Relaxed structures: P63/mmc Ru(10-11) on P63mc MoN(11-20)

4 cells of Ru(10-11) on 1 of MoN(11-20), with [1-210] along [0001]; the film is strained by +4.4% and +2.1% in the plane and −2.1% along its normal. The learned potential PET-MAD placed the film on the substrate, for up to three pairs of terminations. DFT then relaxed up to 6 Å on each side of the interface, with the rest of the substrate held and the rest of the film rigid, and the same atoms of each slab alone.

The interface (Mo40N40Ru48), relaxed in r2SCAN+rVV10:
128
Lattice="5.6371 0 0 0 9.9304 0 0 0 38.4" pbc="T T F"
N 1.451 0.957 6.774
N 4.27 3.988 6.785
N 1.453 5.939 6.782
N 4.266 8.97 6.777
Mo 0.028 2.392 6.973
Mo 2.852 2.537 7
Mo 0.032 7.383 7
Mo 2.85 7.53 6.974
Mo 5.631 0.042 8.071
Mo 2.825 4.908 8.081
Mo 0.007 5.015 8.09
Mo 2.812 9.88 8.07
N 4.185 1.625 8.214
N 1.34 3.333 8.195
N 4.16 6.589 8.196
N 1.365 8.297 8.214
N 1.481 0.824 9.593
Mo 2.813 2.588 9.612
N 4.279 4.144 9.576
N 1.462 5.778 9.574
Mo 5.631 7.337 9.61
N 4.299 9.098 9.594
Mo 5.635 2.415 9.69
Mo 2.814 7.512 9.693
Mo 0.005 0.136 11.019
N 4.102 1.655 11.046
N 1.415 3.314 11.049
Mo 2.827 4.908 10.986
Mo 0.008 5.019 10.981
N 1.282 8.272 11.044
Mo 2.825 9.794 11.021
N 4.237 6.616 11.051
Mo 0.01 2.416 12.354
Mo 2.828 7.515 12.354
N 1.456 0.827 12.471
N 4.275 4.138 12.469
N 1.456 5.792 12.469
N 4.275 9.104 12.471
Mo 2.828 2.549 12.586
Mo 0.01 7.381 12.586
Mo 2.793 0 13.903
Mo 5.612 0 13.903
N 4.275 1.654 13.903
N 1.278 3.31 13.903
Mo 2.828 4.832 13.903
Mo 0.01 5.099 13.903
N 4.097 6.62 13.903
N 1.456 8.277 13.903
Mo 2.827 2.555 15.233
Mo 0.006 7.375 15.234
N 1.465 0.834 15.323
N 4.253 4.122 15.298
N 1.435 5.805 15.294
N 4.279 9.094 15.318
Mo 0.021 2.431 15.458
Mo 2.832 7.499 15.45
Mo 5.632 4.983 16.649
N 4.151 1.603 16.686
Mo 2.812 4.941 16.659
N 1.323 8.325 16.7
Mo 0.034 0.103 16.766
N 1.458 3.331 16.836
N 4.264 6.59 16.811
Mo 2.855 9.825 16.76
Mo 5.536 2.415 18.033
N 4.126 3.973 18.031
N 1.313 5.956 18.013
Mo 2.741 7.52 18.016
N 1.527 0.871 18.184
N 4.369 9.029 18.196
Mo 2.615 2.657 18.869
Mo 5.477 7.23 18.852
N 4.317 1.559 19.448
N 3.64 6.428 19.532
Mo 2.972 0.032 19.561
N 0.792 3.473 19.649
N 1.515 8.351 19.55
Mo 0.166 9.865 19.58
Mo 4.632 4.709 19.81
Mo 1.836 5.161 19.753
Ru 1.763 1.416 21.423
Ru 4.557 1.357 21.433
Ru 0.356 6.385 21.461
Ru 3.29 6.353 21.513
Ru 1.751 8.623 21.579
Ru 0.477 3.638 21.681
Ru 3.174 3.63 21.694
Ru 4.596 8.632 21.668
Ru 0.367 0.206 23.32
Ru 3.138 0.201 23.304
Ru 1.788 5.201 23.363
Ru 4.626 5.164 23.358
Ru 4.61 2.539 23.742
Ru 0.373 7.496 23.747
Ru 1.781 2.522 23.772
Ru 3.161 7.533 23.757
Ru 0.376 4.042 25.396
Ru 3.204 4.037 25.384
Ru 1.767 9.025 25.395
Ru 4.591 9.01 25.383
Ru 0.357 1.351 25.715
Ru 3.194 1.352 25.718
Ru 1.785 6.321 25.722
Ru 4.599 6.321 25.725
Ru 1.779 2.875 27.372
Ru 4.598 2.875 27.372
Ru 0.37 7.84 27.372
Ru 3.188 7.84 27.372
Ru 1.779 0.191 27.728
Ru 4.597 0.191 27.728
Ru 0.37 5.156 27.728
Ru 3.188 5.156 27.728
Ru 0.369 1.7 29.418
Ru 3.187 1.7 29.418
Ru 1.778 6.665 29.418
Ru 4.597 6.665 29.418
Ru 1.776 3.986 29.76
Ru 4.595 3.986 29.76
Ru 0.367 8.951 29.76
Ru 3.186 8.951 29.76
Ru 1.778 0.644 31.346
Ru 4.596 0.644 31.346
Ru 0.368 5.61 31.346
Ru 3.187 5.61 31.346
Ru 0.367 2.852 31.651
Ru 3.186 2.852 31.651
Ru 1.777 7.817 31.651
Ru 4.595 7.817 31.651

The strained slab of P63/mmc Ru(10-11) alone (Ru48), relaxed in r2SCAN+rVV10:
48
Lattice="5.6371 0 0 0 9.9304 0 0 0 24" pbc="T T F"
Ru 1.793 1.422 6.923
Ru 4.612 1.422 6.923
Ru 0.384 6.387 6.923
Ru 3.203 6.387 6.923
Ru 0.384 3.632 7.21
Ru 3.203 3.632 7.21
Ru 1.794 8.597 7.21
Ru 4.612 8.597 7.21
Ru 0.384 0.274 8.782
Ru 3.203 0.274 8.782
Ru 1.793 5.239 8.782
Ru 4.612 5.239 8.782
Ru 1.793 2.565 9.137
Ru 4.612 2.565 9.137
Ru 0.384 7.53 9.137
Ru 3.203 7.53 9.137
Ru 0.384 4.056 10.828
Ru 3.203 4.056 10.828
Ru 1.793 9.021 10.828
Ru 4.612 9.021 10.828
Ru 0.384 1.367 11.18
Ru 3.203 1.367 11.18
Ru 1.793 6.332 11.18
Ru 4.612 6.332 11.18
Ru 1.794 2.891 12.81
Ru 4.612 2.891 12.81
Ru 0.384 7.856 12.81
Ru 3.203 7.856 12.81
Ru 1.794 0.207 13.165
Ru 4.612 0.207 13.165
Ru 0.384 5.172 13.165
Ru 3.203 5.172 13.165
Ru 0.384 1.717 14.855
Ru 3.202 1.717 14.855
Ru 1.793 6.682 14.855
Ru 4.611 6.682 14.855
Ru 1.791 4.002 15.197
Ru 4.61 4.002 15.197
Ru 0.382 8.967 15.197
Ru 3.2 8.967 15.197
Ru 1.792 0.661 16.783
Ru 4.611 0.661 16.783
Ru 0.383 5.626 16.783
Ru 3.202 5.626 16.783
Ru 0.382 2.869 17.088
Ru 3.201 2.869 17.088
Ru 1.791 7.834 17.088
Ru 4.61 7.834 17.088

The interface (Mo40N40Ru48), relaxed in r2SCAN+rVV10:
128
Lattice="5.6371 0 0 0 9.9304 0 0 0 38.4" pbc="T T F"
N 4.188 1.51 6.726
N 1.422 3.438 6.723
N 4.241 6.485 6.723
N 1.374 8.415 6.724
Mo 2.816 0.001 6.949
Mo 2.813 4.908 6.932
Mo 5.632 5.018 6.932
Mo 5.632 9.921 6.95
Mo 0.012 2.472 7.818
Mo 2.829 7.449 7.819
N 4.281 4.103 8.141
N 1.462 5.819 8.144
N 1.403 0.863 8.155
Mo 2.821 2.507 8.19
Mo 0.002 7.42 8.189
N 4.22 9.058 8.155
N 4.295 1.666 9.541
N 1.28 3.292 9.537
N 4.1 6.632 9.539
N 1.475 8.258 9.538
Mo 2.832 0.026 9.602
Mo 2.81 4.859 9.593
Mo 5.629 5.065 9.59
Mo 0.014 9.899 9.598
Mo 2.818 2.522 10.852
Mo 5.636 7.405 10.851
N 1.448 0.816 11.009
N 4.256 4.137 10.996
N 1.436 5.791 10.995
N 4.27 9.112 11.01
Mo 5.636 2.422 11.096
Mo 2.818 7.509 11.096
Mo 0.01 0.134 12.437
N 4.097 1.655 12.437
N 1.456 3.312 12.437
Mo 2.793 4.965 12.437
Mo 5.612 4.965 12.437
N 4.275 6.619 12.437
N 1.278 8.275 12.437
Mo 2.828 9.797 12.437
Mo 0.01 2.416 13.754
Mo 2.828 7.515 13.754
N 1.456 0.827 13.871
N 4.275 4.138 13.869
N 1.456 5.792 13.869
N 4.275 9.104 13.871
Mo 2.828 2.549 13.986
Mo 0.01 7.381 13.986
Mo 5.63 0.057 15.22
N 4.28 1.656 15.299
N 1.309 3.304 15.292
Mo 2.827 4.836 15.252
Mo 0.006 5.083 15.333
N 4.088 6.603 15.293
N 1.41 8.291 15.293
Mo 2.813 9.912 15.341
Mo 2.839 2.561 16.592
N 1.471 5.853 16.65
N 4.259 9.058 16.642
N 1.466 0.849 16.736
N 4.28 4.1 16.724
Mo 5.603 7.379 16.675
Mo 0.065 2.369 16.848
Mo 2.783 7.527 16.809
N 4.224 1.482 18.013
N 1.547 3.51 17.992
Mo 0.05 5.037 17.963
Mo 2.853 9.799 17.982
N 4.07 6.54 18.168
N 1.228 8.322 18.169
Mo 0.06 0.24 19.041
Mo 2.913 4.774 19.032
N 4.78 3.933 19.499
N 4.062 8.993 19.475
N 1.986 0.978 19.622
N 1.218 5.898 19.552
Mo 2.582 7.418 19.563
Mo 5.399 7.451 19.617
Mo 0.905 2.668 19.702
Mo 3.76 2.221 19.814
Ru 1.003 8.843 21.439
Ru 2.409 3.899 21.482
Ru 5.118 3.858 21.498
Ru 3.836 8.789 21.454
Ru 1.01 6.133 21.596
Ru 5.233 1.128 21.704
Ru 2.28 1.158 21.675
Ru 3.808 6.142 21.675
Ru 2.398 7.644 23.338
Ru 5.264 7.641 23.32
Ru 0.962 2.707 23.363
Ru 3.776 2.677 23.355
Ru 3.788 0.054 23.748
Ru 0.991 0.03 23.779
Ru 2.393 5.007 23.762
Ru 5.238 5.041 23.753
Ru 5.198 1.55 25.391
Ru 2.39 1.556 25.401
Ru 0.994 6.533 25.404
Ru 3.814 6.52 25.388
Ru 0.979 3.829 25.728
Ru 3.806 3.834 25.731
Ru 2.408 8.792 25.726
Ru 5.208 8.796 25.727
Ru 0.987 0.388 27.379
Ru 3.806 0.388 27.379
Ru 2.397 5.354 27.379
Ru 5.215 5.354 27.379
Ru 2.397 2.669 27.734
Ru 5.215 2.669 27.734
Ru 0.987 7.635 27.734
Ru 3.806 7.635 27.734
Ru 0.987 4.179 29.424
Ru 3.805 4.179 29.424
Ru 2.396 9.144 29.424
Ru 5.214 9.144 29.424
Ru 0.985 1.499 29.766
Ru 3.803 1.499 29.766
Ru 2.394 6.464 29.766
Ru 5.213 6.464 29.766
Ru 2.395 3.123 31.352
Ru 5.214 3.123 31.352
Ru 0.986 8.088 31.352
Ru 3.805 8.088 31.352
Ru 2.394 0.366 31.657
Ru 5.213 0.366 31.657
Ru 0.985 5.331 31.657
Ru 3.804 5.331 31.657

The interface (Mo40N40Ru48), relaxed in r2SCAN+rVV10:
128
Lattice="5.6371 0 0 0 9.9304 0 0 0 40.32" pbc="T T F"
N 1.451 5.931 7.322
N 4.244 8.988 7.292
Mo 2.841 7.53 7.433
Mo 0.034 7.427 7.45
N 4.201 6.532 8.567
N 1.401 8.34 8.629
N 4.222 1.556 8.728
N 1.36 3.403 8.711
Mo 2.744 4.979 8.748
Mo 0.107 5.057 8.703
Mo 2.912 9.85 8.735
Mo 5.545 9.87 8.707
Mo 2.823 2.545 9.769
N 1.436 0.856 9.948
N 4.265 4.109 9.952
Mo 5.629 7.415 10.011
Mo 0.004 2.451 10.119
N 1.425 5.812 10.087
Mo 2.812 7.473 10.105
N 4.272 9.074 10.088
Mo 2.849 4.931 11.45
Mo 0.014 0.14 11.459
N 4.104 1.669 11.47
N 1.484 3.274 11.461
Mo 0.006 4.882 11.451
N 4.284 6.603 11.468
N 1.295 8.276 11.47
Mo 2.81 9.84 11.486
Mo 0.01 2.416 12.784
Mo 2.828 7.515 12.784
N 1.456 0.827 12.901
N 4.275 4.138 12.898
N 1.456 5.792 12.898
N 4.275 9.104 12.901
Mo 2.828 2.549 13.015
Mo 0.01 7.381 13.015
Mo 2.793 0 14.333
Mo 5.612 0 14.333
N 4.275 1.654 14.333
N 1.278 3.31 14.333
Mo 2.828 4.832 14.333
Mo 0.01 5.099 14.333
N 4.097 6.62 14.333
N 1.456 8.277 14.333
Mo 2.828 2.549 15.65
Mo 0.01 7.381 15.65
N 1.456 0.827 15.765
N 4.275 4.138 15.767
N 1.456 5.792 15.767
Mo 2.829 7.551 15.839
N 4.275 9.104 15.765
Mo 0.009 2.4 15.888
Mo 0.004 0.128 17.141
N 1.281 8.292 17.138
N 4.099 1.661 17.188
N 1.442 3.307 17.174
Mo 2.798 4.898 17.2
Mo 5.615 4.998 17.177
N 4.213 6.607 17.152
Mo 2.823 9.803 17.196
Mo 0.01 2.426 18.534
Mo 2.809 7.537 18.528
N 4.283 9.073 18.523
N 4.286 4.142 18.643
N 1.468 5.796 18.605
Mo 5.633 7.353 18.591
N 1.411 0.851 18.688
Mo 2.863 2.546 18.791
N 4.297 1.592 19.948
N 1.329 3.389 19.922
Mo 2.942 0.002 19.97
Mo 2.749 4.81 19.967
Mo 5.61 5.084 20.036
N 4.12 6.586 19.986
N 1.311 8.405 19.95
Mo 0.221 0.322 20.507
Mo 0.021 7.392 21.222
N 1.493 5.804 21.341
Mo 2.803 7.643 21.271
N 4.359 9.072 21.299
Ru 1.473 0.471 22.602
Ru 4.224 0.558 22.745
Ru 0.038 5.397 22.841
Ru 2.919 5.412 22.793
Ru 0.054 2.709 23.097
Ru 2.846 2.727 23.104
Ru 1.445 7.699 23.43
Ru 4.318 7.716 23.373
Ru 1.47 4.287 24.77
Ru 4.29 4.277 24.772
Ru 0.052 9.365 24.806
Ru 2.891 9.352 24.817
Ru 1.459 1.67 25.065
Ru 4.28 1.679 25.104
Ru 2.958 6.502 25.214
Ru 5.609 6.508 25.238
Ru 0.08 3.13 26.805
Ru 2.849 3.107 26.797
Ru 1.469 8.118 26.799
Ru 4.272 8.145 26.825
Ru 0.057 0.468 27.168
Ru 2.863 0.463 27.173
Ru 1.47 5.407 27.182
Ru 4.28 5.377 27.182
Ru 1.463 1.973 28.806
Ru 4.282 1.973 28.806
Ru 0.054 6.938 28.806
Ru 2.872 6.938 28.806
Ru 0.054 4.254 29.162
Ru 2.872 4.254 29.162
Ru 1.463 9.219 29.162
Ru 4.281 9.219 29.162
Ru 0.053 0.798 30.852
Ru 2.871 0.798 30.852
Ru 1.462 5.764 30.852
Ru 4.281 5.764 30.852
Ru 1.46 3.084 31.194
Ru 4.279 3.084 31.194
Ru 0.051 8.049 31.194
Ru 2.87 8.049 31.194
Ru 0.052 4.708 32.78
Ru 2.871 4.708 32.78
Ru 1.462 9.673 32.78
Ru 4.28 9.673 32.78
Ru 0.051 1.95 33.084
Ru 2.87 1.95 33.084
Ru 1.461 6.916 33.084
Ru 4.279 6.916 33.084
